Relaxed surfaces of SnSeAl2 (I-42d)

Miller indices refer to the conventional cell with roughly a = 5.9 Å, c = 11.8 Å. A slab's termination, or an adsorbate's site, needn't be the most stable one. Unless it was free, the lattice is the bulk crystal's, which may come from another functional.

A (110) slab (12 Al, 6 Se and 6 Sn atoms), relaxed in r2SCAN:
24
Lattice="7.3718 0 0 -2.5409 6.92 0 0 0 24.904" pbc="T T F"
Sn 1.277 6.728 6.608
Se 6.07 3.509 7.261
Al -1.009 5.941 7.727
Al 4.045 2.204 7.812
Al 2.201 6.166 9.076
Se 2.378 3.509 9.193
Al -0.053 2.709 9.27
Sn 7.213 0.098 9.405
Se 3.552 0.062 11.276
Al 3.581 2.61 11.302
Sn -1.299 3.546 11.443
Al -1.43 6.177 11.55
Al 2.255 6.177 13.354
Sn 2.387 3.546 13.461
Se 7.238 0.062 13.628
Al -0.105 2.61 13.602
Sn 3.527 0.098 15.499
Al 3.632 2.709 15.634
Se 6.064 3.509 15.711
Al -1.485 6.166 15.828
Al 0.359 2.204 17.093
Al 2.677 5.941 17.177
Se 2.384 3.509 17.643
Sn -2.409 6.728 18.296

A (001) slab (12 Al, 6 Se and 6 Sn atoms), relaxed in r2SCAN:
24
Lattice="5.9676 0 0 0 5.9676 0 0 0 32.4138" pbc="T T F"
Sn 5.75 0.168 8.227
Se 3.11 2.817 8.888
Al 1.131 4.111 9.131
Al 1.505 1.271 10.111
Al 4.475 4.579 10.099
Sn 0.052 3.006 11.618
Se 3.019 0 11.739
Al 4.518 1.456 13.159
Al 1.57 4.51 13.187
Se 0.073 0.012 14.68
Sn 3.066 2.992 14.707
Al 1.523 1.492 16.207
Al 4.614 4.476 16.207
Se 0.073 2.972 17.733
Sn 3.066 5.96 17.707
Al 1.57 4.441 19.227
Al 4.518 1.528 19.255
Se 3.019 2.984 20.675
Sn 0.052 5.945 20.796
Al 1.505 1.713 22.303
Al 4.475 4.372 22.315
Al 1.131 4.84 23.282
Se 3.11 0.167 23.525
Sn 5.75 2.816 24.187

A (111) slab (24 Al, 12 Se and 12 Sn atoms), relaxed in r2SCAN with the first 18 atoms held:
48
Lattice="8.4394 0 0 -4.2197 12.8045 0 0 0 26.3025" pbc="T T F"
Al -2.147 9.999 11.124
Al 2.147 9.975 11.195
Sn 0 11.414 11.657
Se 4.22 11.414 11.657
Al 0.037 6.451 12.12
Al 4.182 6.426 12.191
Sn -2.11 7.865 12.653
Se 2.11 7.865 12.653
Al 6.292 2.902 13.116
Al 2.147 2.877 13.187
Sn 0 4.316 13.649
Se 4.22 4.316 13.649
Al 4.257 12.158 14.112
Al -0.037 12.133 14.183
Se 2.11 0.768 14.645
Sn 6.33 0.768 14.645
Al 2.072 8.609 15.108
Al -2.072 8.584 15.179
Sn 7.196 2.023 7.292
Se 4.755 0.721 7.671
Sn 2.012 9.385 8.406
Se -2.164 9.421 8.72
Al 2.017 12.023 8.844
Al 4.238 8.17 8.945
Al 6.397 4.056 9.038
Al 1.988 4.434 9.628
Se -0.098 5.729 9.634
Sn 4.278 5.65 9.569
Al -0.111 8.376 9.752
Al 7.986 0.808 9.954
Al 4.163 0.846 10.058
Sn 1.856 2.001 10.614
Se 6.092 2.29 10.825
Se 0.013 10.017 15.555
Sn 4.257 10.053 15.816
Al 4.451 5.27 16.101
Al 0.036 5.06 16.186
Se -1.96 6.533 16.649
Sn 2.181 6.515 16.823
Sn 4.576 2.75 17.021
Al 2.24 1.381 17.158
Al 6.886 1.562 17.207
Se 0.35 2.976 17.635
Al 2.289 8.979 17.838
Al -3.639 11.534 17.997
Al 0.72 11.081 18.174
Se 2.706 12.561 18.781
Sn -1.478 12.401 19.22

A (111) slab (24 Al, 12 Se and 12 Sn atoms), relaxed in r2SCAN with the first 18 atoms held:
48
Lattice="8.4394 0 0 -4.2197 12.8045 0 0 0 26.3025" pbc="T T F"
Al -2.147 9.999 11.124
Al 2.147 9.975 11.195
Sn 0 11.414 11.657
Se 4.22 11.414 11.657
Al 0.037 6.451 12.12
Al 4.182 6.426 12.191
Sn -2.11 7.865 12.653
Se 2.11 7.865 12.653
Al 6.292 2.902 13.116
Al 2.147 2.877 13.187
Sn 0 4.316 13.649
Se 4.22 4.316 13.649
Al 4.257 12.158 14.112
Al -0.037 12.133 14.183
Se 2.11 0.768 14.645
Sn 6.33 0.768 14.645
Al 2.072 8.609 15.108
Al -2.072 8.584 15.179
Sn 6.955 2.37 7.026
Se 4.719 0.793 7.66
Sn 1.923 9.501 8.445
Se -2.221 9.448 8.703
Al 4.133 8.241 8.932
Al 2.035 12.162 8.906
Al 6.277 4.156 9.005
Al 7.914 1.277 9.468
Se -0.132 5.753 9.619
Sn 4.214 5.753 9.575
Al -0.201 8.331 9.635
Al 1.982 4.454 9.673
Al 4.122 0.904 10.036
Sn 1.791 2.005 10.634
Se 6.006 2.405 10.795
Se 0.01 10.021 15.557
Sn 4.249 10.047 15.817
Al 4.446 5.271 16.104
Al 0.027 5.065 16.183
Se -1.963 6.537 16.654
Sn 2.174 6.514 16.826
Sn 4.57 2.756 17.037
Al 2.239 1.374 17.158
Al 6.875 1.562 17.217
Se 0.346 2.97 17.619
Al 2.294 8.977 17.841
Al -3.641 11.507 18.012
Al 0.698 11.06 18.154
Se 2.694 12.536 18.768
Sn -1.481 12.396 19.216

A (112) slab (12 Al, 6 Se and 6 Sn atoms), relaxed in r2SCAN with the first 12 atoms held:
24
Lattice="7.3718 0 0 0 8.4394 0 0 0 24.66" pbc="T T F"
Al 1.323 2.147 10.6
Al 5.009 8.402 10.6
Al 4.966 4.257 10.661
Al 1.28 6.292 10.661
Sn 2.541 0 11.496
Sn 6.227 2.11 11.496
Se 2.541 4.22 11.496
Se 6.227 6.33 11.496
Al 2.551 0.037 14.121
Al 6.237 2.072 14.121
Al 2.594 4.182 14.06
Al 6.28 6.367 14.06
Sn 5.174 4.723 7.984
Sn 0.642 5.742 7.976
Se 5.106 0.207 8.121
Se 1.579 2.188 8.125
Al 4.003 2.363 8.133
Al 3.381 6.686 8.189
Al 1.326 8.206 8.66
Se 0.082 0.001 14.88
Se 3.763 2.111 14.864
Sn 0.087 4.195 15.016
Sn 3.848 6.374 15.037
Al 1.84 5.519 16.45

A (102) slab (20 Al, 10 Se and 10 Sn atoms), relaxed in r2SCAN:
40
Lattice="5.9676 0 0 0 16.9881 0 0 0 22.8486" pbc="T T F"
Sn 0.135 12.692 6.505
Sn 0.179 0.077 6.586
Se 5.956 4.402 7.34
Se 5.944 8.522 7.356
Al 4.904 14.926 7.562
Al 4.81 2.138 7.65
Al 4.948 10.764 7.912
Al 4.828 6.425 7.986
Al 1.266 12.781 8.936
Al 1.328 16.917 9.006
Se 2.893 14.857 9.182
Sn 2.789 2.114 9.29
Se 2.864 10.66 9.327
Al 1.298 4.27 9.449
Al 1.363 8.645 9.443
Sn 2.751 6.444 9.493
Sn 5.884 12.763 11.197
Al 4.353 14.932 11.244
Se 5.832 0.049 11.288
Al 4.384 2.178 11.424
Al 4.291 10.672 11.424
Se 5.832 4.307 11.56
Al 4.353 6.412 11.604
Sn 5.884 8.581 11.652
Al 1.298 0.085 13.4
Al 1.363 12.699 13.405
Sn 2.751 14.9 13.356
Se 2.864 10.684 13.522
Sn 2.789 2.242 13.559
Se 2.893 6.487 13.667
Al 1.328 4.428 13.843
Al 1.266 8.563 13.913
Al 4.948 10.58 14.937
Al 4.828 14.919 14.863
Al 4.81 2.218 15.199
Al 4.904 6.418 15.286
Se 5.944 12.822 15.493
Se 5.956 16.942 15.508
Sn 0.179 4.279 16.262
Sn 0.135 8.652 16.343

A (211) slab (16 Al, 8 Se and 8 Sn atoms), relaxed in r2SCAN with the first 12 atoms held:
32
Lattice="7.3718 0 0 0.1255 11.2049 0 0 0 24.4245" pbc="T T F"
Se 1.27 2.411 10.398
Al 6.217 3.198 10.677
Se 0.126 9.616 11.049
Al 5.072 10.375 11.398
Sn 6.227 5.616 11.701
Al 3.759 6.432 12.072
Sn 4.956 1.616 12.352
Al 2.488 2.46 12.655
Se 3.811 8.821 13.004
Al 1.386 9.608 13.283
Se 2.541 4.821 13.655
Al 0.116 5.58 14.004
Sn 7.453 10.56 6.904
Se 6.548 7.964 7.773
Al 5.336 0.673 8.092
Se 5.153 3.102 8.409
Al 4.322 8.037 8.64
Sn 3.587 10.443 9.172
Al 0.976 0.013 9.392
Sn 2.582 6.349 9.678
Al 3.275 3.79 9.826
Al 7.445 7.28 9.96
Sn 1.284 0.82 14.368
Al 6.212 1.715 14.717
Sn 7.336 8.089 14.925
Al 4.793 8.81 15.452
Se 6.429 3.999 15.6
Al 3.304 1.815 15.764
Al 3.978 4.475 15.865
Se 4.976 0.115 16.251
Al 1.919 7.599 16.567
Sn 4.211 6.838 17.431
